Relaxed structures: Im-3m Li(110) on Fm-3m PtIn2(111)

8 cells of Li(110) on 4 of PtIn2(111), with [3-31] along [1-21]; the film is strained by +4.5% and −1.0% in the plane and −1.3% along its normal. The learned potential PET-MAD placed the film on the substrate, for up to three pairs of terminations. DFT then relaxed up to 6 Å on each side of the interface, with the rest of the substrate held and the rest of the film rigid, and the same atoms of each slab alone.

The interface (In32Li40Pt16), relaxed in r2SCAN+rVV10:
88
Lattice="0 7.8221 0 -9.0322 0 0 0 0 38.4" pbc="T T F"
In -9.027 2.608 7.394
In -4.511 2.608 7.394
In -6.769 6.519 7.394
In -2.253 6.519 7.394
Pt -9.027 0 8.229
Pt -4.511 0 8.229
Pt -6.769 3.911 8.229
Pt -2.253 3.911 8.229
In -6.769 1.305 9.155
In -2.253 1.305 9.155
In -9.027 5.216 9.155
In -4.511 5.216 9.155
In -9.029 0.002 10.996
In -4.513 0.002 10.996
In -6.771 3.913 10.996
In -2.255 3.913 10.996
Pt -6.774 1.304 11.912
Pt -2.258 1.304 11.912
Pt -4.516 5.215 11.912
Pt 0 5.215 11.912
In -4.516 2.607 12.834
In 0 2.607 12.834
In -6.774 6.519 12.834
In -2.258 6.519 12.834
In -6.774 1.304 14.677
In -2.258 1.304 14.677
In -4.516 5.215 14.677
In 0 5.215 14.677
Pt -4.514 2.602 15.578
Pt 0 2.602 15.577
Pt -6.774 6.516 15.58
Pt -2.258 6.514 15.579
In -4.516 0.007 16.565
In 0 0.008 16.567
In -6.773 3.923 16.556
In -2.256 3.918 16.561
In -9.028 2.614 18.299
In -4.513 2.617 18.297
In -6.779 6.535 18.306
In -2.256 6.529 18.297
Pt -4.518 0.032 19.375
Pt -0.009 0.029 19.378
Pt -6.769 3.938 19.351
Pt -2.251 3.93 19.37
In -4.512 5.243 20.241
In -6.783 1.327 20.263
In -2.265 1.325 20.271
In -9.018 5.237 20.255
Li -2.233 6.474 21.038
Li -9.026 2.61 21.076
Li -4.572 2.634 21.064
Li -6.734 6.551 21.103
Li -2.309 3.892 21.934
Li -6.833 3.99 21.907
Li -4.389 7.82 21.966
Li -0.003 7.793 21.965
Li -6.32 1.313 23.412
Li -4.4 5.414 23.605
Li -0.526 4.961 23.72
Li -0.089 1.99 24.127
Li -3.479 2.393 24.078
Li -2.127 7.514 24.053
Li -7.448 6.724 24.176
Li -6.657 3.849 24.485
Li -3.809 0.363 26.476
Li -7.197 1.341 26.476
Li -1.551 2.318 26.476
Li -4.938 3.296 26.476
Li -8.325 4.274 26.476
Li -2.68 5.252 26.476
Li -6.067 6.229 26.476
Li -0.422 7.207 26.476
Li -5.508 0.841 28.869
Li -8.895 1.819 28.869
Li -3.25 2.796 28.869
Li -6.637 3.774 28.869
Li -0.992 4.752 28.869
Li -4.379 5.73 28.869
Li -7.766 6.708 28.869
Li -2.121 7.685 28.869
Li -3.817 0.362 31.211
Li -7.204 1.34 31.211
Li -1.559 2.318 31.211
Li -4.946 3.295 31.211
Li -8.333 4.273 31.211
Li -2.688 5.251 31.211
Li -6.075 6.229 31.211
Li -0.43 7.207 31.211

The strained slab of Im-3m Li(110) alone (Li40), relaxed in r2SCAN+rVV10:
40
Lattice="0 7.8221 0 -9.0322 0 0 0 0 23.04" pbc="T T F"
Li -3.806 0.393 6.788
Li -7.193 1.371 6.788
Li -1.548 2.348 6.788
Li -4.935 3.326 6.788
Li -8.322 4.304 6.788
Li -2.677 5.282 6.788
Li -6.064 6.259 6.788
Li -0.419 7.237 6.788
Li -5.495 0.874 9.128
Li -8.882 1.852 9.128
Li -3.237 2.83 9.128
Li -6.624 3.807 9.128
Li -0.979 4.785 9.128
Li -4.366 5.763 9.128
Li -7.753 6.741 9.128
Li -2.108 7.718 9.128
Li -3.798 0.393 11.517
Li -7.185 1.37 11.517
Li -1.54 2.348 11.517
Li -4.927 3.326 11.517
Li -8.314 4.304 11.517
Li -2.669 5.281 11.517
Li -6.056 6.259 11.517
Li -0.411 7.237 11.517
Li -5.497 0.871 13.91
Li -8.884 1.849 13.91
Li -3.239 2.826 13.91
Li -6.626 3.804 13.91
Li -0.981 4.782 13.91
Li -4.368 5.76 13.91
Li -7.755 6.737 13.91
Li -2.11 7.715 13.91
Li -3.805 0.392 16.252
Li -7.193 1.37 16.252
Li -1.548 2.348 16.252
Li -4.935 3.325 16.252
Li -8.322 4.303 16.252
Li -2.676 5.281 16.252
Li -6.064 6.259 16.252
Li -0.418 7.236 16.252
